Relaxed surfaces of LaOsRuSi2 (P4/nmm)

Miller indices refer to the conventional cell with roughly a = 4.2 Å, c = 9.8 Å. A slab's termination, or an adsorbate's site, needn't be the most stable one. Unless it was free, the lattice is the bulk crystal's, which may come from another functional.

A (001) slab (8 La, 8 Os, 8 Ru and 16 Si atoms), relaxed in r2SCAN with the first 22 atoms held:
40
Lattice="6.0245 0 0 0 6.0245 0 0 0 35.1227" pbc="T T F"
La 1.506 0 12.784
La 4.518 3.012 12.784
Si 4.518 0 14.062
Si 1.506 3.012 14.062
Ru 0 1.506 15.173
Ru 3.012 1.506 15.173
Ru 0 4.518 15.173
Ru 3.012 4.518 15.173
Si 1.506 0 16.284
Si 4.518 3.012 16.284
La 4.518 0 17.561
La 1.506 3.012 17.561
Os 1.506 0 18.811
Os 4.518 3.012 18.811
Si 0 1.506 20.044
Si 3.012 1.506 20.044
Si 0 4.518 20.044
Si 3.012 4.518 20.044
Os 4.518 0 21.276
Os 1.506 3.012 21.276
La 1.506 0 22.526
La 4.518 3.012 22.526
La 4.518 0 8.041
Os 1.506 0 9.217
Os 4.518 3.012 9.217
Si 0.031 1.537 10.338
Si 2.981 1.537 10.338
Si 0.031 4.487 10.338
Si 2.981 4.487 10.338
Os 4.518 0 11.54
Os 1.506 3.012 11.601
Si 4.518 0 23.788
Si 1.506 3.012 23.803
Ru 3.024 1.494 24.94
Ru 6.012 1.494 24.94
Ru 3.024 4.531 24.94
Ru 6.012 4.531 24.94
Si 1.506 0 25.965
Si 4.518 3.012 25.965
La 1.506 3.012 27.047

A (001) slab (4 La, 4 Os, 4 Ru and 8 Si atoms), relaxed in r2SCAN with the first 10 atoms held:
20
Lattice="4.26 0 0 0 4.26 0 0 0 33.8449" pbc="T T F"
Os 1.065 1.065 12.569
Si 3.195 1.065 13.801
Si 1.065 3.195 13.801
Os 3.195 3.195 15.034
La 1.065 1.065 16.284
Si 3.195 3.195 17.561
Ru 3.195 1.065 18.672
Ru 1.065 3.195 18.672
Si 1.065 1.065 19.783
La 3.195 3.195 21.061
Si 3.195 3.195 8.017
Ru 3.195 1.065 8.921
Ru 1.065 3.195 8.921
Si 1.065 1.065 10.02
La 3.195 3.195 11.314
Os 1.065 1.065 22.346
Si 3.195 1.065 23.555
Si 1.065 3.195 23.555
Os 3.195 3.195 24.803
La 1.065 1.065 25.821

A (102) slab (8 La, 8 Os, 8 Ru and 16 Si atoms), relaxed in r2SCAN with the first 13 atoms held:
40
Lattice="4.26 0 0 0 12.9415 0 0 0 28.4662" pbc="T T F"
Si 3.195 0.161 12.63
Ru 3.195 6.631 12.63
La 3.195 3.431 12.661
Os 1.065 1.088 13.441
Os 3.195 10.772 13.422
Ru 1.065 5.229 14.233
La 1.065 8.429 14.202
Si 1.065 11.7 14.233
Si 3.195 6.065 14.964
Si 1.065 2.991 15.105
Ru 3.195 3.827 15.836
Si 3.195 10.298 15.836
La 3.195 0.627 15.867
Ru 1.065 11.1 8.134
Si 1.065 8.919 8.767
Si 3.195 11.954 8.803
Si 3.195 3.287 9.289
Ru 3.195 9.56 9.48
La 3.195 6.339 9.553
Os 3.195 1.011 10.108
Os 1.065 3.61 10.231
Ru 1.065 7.99 10.962
La 1.065 11.324 11.019
Si 1.065 1.428 11.13
Si 1.065 5.68 11.829
Si 3.195 8.892 11.758
Os 3.195 8.099 16.611
Os 1.065 10.749 16.862
Ru 1.065 2.313 17.411
La 1.065 5.498 17.405
Si 1.065 8.516 17.813
Si 3.195 3.246 18.241
Si 1.065 12.807 18.208
Ru 3.195 0.871 18.836
Si 3.195 7.387 18.934
La 3.195 10.56 19.13
Os 3.195 5.143 19.861
Os 1.065 7.339 19.906
La 1.065 2.103 20.343
Si 1.065 5.13 20.753

A (103) slab (8 La, 8 Os, 8 Ru and 16 Si atoms), relaxed in r2SCAN with the first 20 atoms held:
40
Lattice="4.26 0 0 0 16.0692 0 0 0 24.6785" pbc="T T F"
Si 3.195 2.106 10.402
Ru 1.065 10.14 10.402
Os 3.195 15.734 10.713
Si 1.065 7.773 10.81
La 1.065 13.282 11.011
La 3.195 5.304 11.085
Si 3.195 10.814 11.286
Os 1.065 2.853 11.383
Si 1.065 0.412 11.694
Ru 3.195 8.446 11.694
Ru 1.065 6.752 12.985
Si 3.195 14.787 12.985
Os 3.195 12.346 13.296
Si 1.065 4.385 13.393
La 1.065 9.894 13.593
La 3.195 1.916 13.668
Si 3.195 7.426 13.868
Os 1.065 15.534 13.965
Ru 3.195 5.058 14.276
Si 1.065 13.093 14.276
Ru 1.065 13.512 7.934
Si 3.195 5.485 8.022
Os 3.195 3.132 8.218
Si 1.065 11.253 8.332
La 1.065 0.609 8.508
La 3.195 8.617 8.56
Os 1.065 6.234 8.82
Si 3.195 14.224 8.764
Ru 3.195 11.844 9.14
Si 1.065 3.767 9.164
Ru 1.065 3.355 15.539
Si 3.195 11.431 15.515
Si 1.065 0.975 15.914
Os 3.195 8.965 15.859
La 1.065 6.581 16.119
La 3.195 14.589 16.17
Si 3.195 3.946 16.347
Os 1.065 12.067 16.461
Ru 3.195 1.686 16.744
Si 1.065 9.713 16.657

A (101) slab (6 La, 6 Os, 6 Ru and 12 Si atoms), relaxed in r2SCAN with the first 12 atoms held:
30
Lattice="4.26 0 0 0 10.6321 0 0 0 27.3117" pbc="T T F"
La 3.195 3.75 11.723
La 1.065 8.98 11.686
Si 3.195 0.622 12.68
Ru 1.065 5.938 12.68
Si 3.195 6.956 13.125
Os 1.065 1.751 13.174
Os 3.195 9.272 14.138
Si 1.065 4.067 14.187
Ru 3.195 5.085 14.632
Si 1.065 10.401 14.632
La 3.195 2.043 15.626
La 1.065 7.273 15.589
La 3.195 5.468 8.039
Si 3.195 2.385 8.947
Ru 1.065 7.596 8.883
Os 1.065 3.452 9.23
Si 3.195 8.671 9.255
Os 3.195 0.334 10.175
Si 1.065 5.694 10.288
Si 1.065 1.443 10.734
Ru 3.195 6.756 10.741
Ru 1.065 4.267 16.571
Si 3.195 9.58 16.578
Si 3.195 5.329 17.023
Os 1.065 0.057 17.136
Si 1.065 2.352 18.056
Os 3.195 7.571 18.082
Ru 3.195 3.427 18.428
Si 1.065 8.638 18.364
La 1.065 5.555 19.273
